Relaxed structures: Fm-3m Pd(110) on Cmcm LaRh(010)

3 cells of Pd(110) on 2 of LaRh(010), with [001] along [100]; the film is strained by +1.8% and −0.9% in the plane and −0.4% along its normal. The learned potential PET-MAD placed the film on the substrate, for up to three pairs of terminations. DFT then relaxed up to 6 Å on each side of the interface, with the rest of the substrate held and the rest of the film rigid, and the same atoms of each slab alone.

The interface (La8Pd27Rh8), relaxed in r2SCAN+rVV10:
43
Lattice="3.966 0 0 0 8.1957 0 0 0 34.56" pbc="T T F"
La 1.978 1.028 6.644
La 1.978 5.126 6.644
Rh 3.954 3.072 7.217
Rh 3.954 7.17 7.217
Rh 3.966 1.025 9.223
Rh 3.966 5.122 9.223
La 1.978 3.076 9.746
La 1.978 7.174 9.746
La 3.963 1.025 12.333
La 3.963 5.122 12.251
Rh 1.981 2.998 12.844
Rh 1.978 7.243 12.842
Rh 1.981 5.121 14.537
Rh 1.98 1.019 14.874
La 3.963 3.13 15.53
La 3.962 7.109 15.527
Pd 1.979 5.111 17.246
Pd 1.98 2.349 17.352
Pd 1.979 7.872 17.352
Pd 3.962 3.758 18.63
Pd 3.962 6.461 18.629
Pd 3.962 1.012 18.667
Pd 1.979 5.108 20.006
Pd 1.979 2.383 20.063
Pd 1.979 7.833 20.063
Pd 3.962 1.009 21.421
Pd 3.962 3.745 21.408
Pd 3.962 6.469 21.408
Pd 1.979 2.374 22.786
Pd 1.979 5.106 22.786
Pd 1.979 7.838 22.786
Pd 3.963 1.008 24.123
Pd 3.963 3.74 24.123
Pd 3.963 6.472 24.123
Pd 1.981 2.376 25.483
Pd 1.981 5.108 25.483
Pd 1.981 7.84 25.483
Pd 3.965 1.007 26.891
Pd 3.965 3.739 26.891
Pd 3.965 6.471 26.891
Pd 1.983 2.371 28.141
Pd 1.983 5.103 28.141
Pd 1.983 7.835 28.141

The strained slab of Fm-3m Pd(110) alone (Pd27), relaxed in r2SCAN+rVV10:
27
Lattice="3.966 0 0 0 8.1957 0 0 0 24" pbc="T T F"
Pd 1.979 2.379 6.641
Pd 1.979 5.111 6.642
Pd 1.979 7.842 6.642
Pd 3.962 1.01 7.872
Pd 3.962 3.742 7.874
Pd 3.962 6.474 7.874
Pd 1.978 2.371 9.288
Pd 1.978 5.103 9.288
Pd 1.979 7.836 9.288
Pd 3.962 1.003 10.645
Pd 3.962 3.735 10.646
Pd 3.962 6.466 10.646
Pd 1.979 2.369 12.008
Pd 1.979 5.1 12.008
Pd 1.979 7.832 12.008
Pd 3.963 1.002 13.345
Pd 3.963 3.734 13.345
Pd 3.963 6.466 13.345
Pd 1.98 2.37 14.705
Pd 1.98 5.102 14.705
Pd 1.98 7.834 14.705
Pd 3.965 1.001 16.113
Pd 3.965 3.733 16.113
Pd 3.965 6.465 16.113
Pd 1.982 2.365 17.364
Pd 1.982 5.097 17.364
Pd 1.982 7.829 17.364
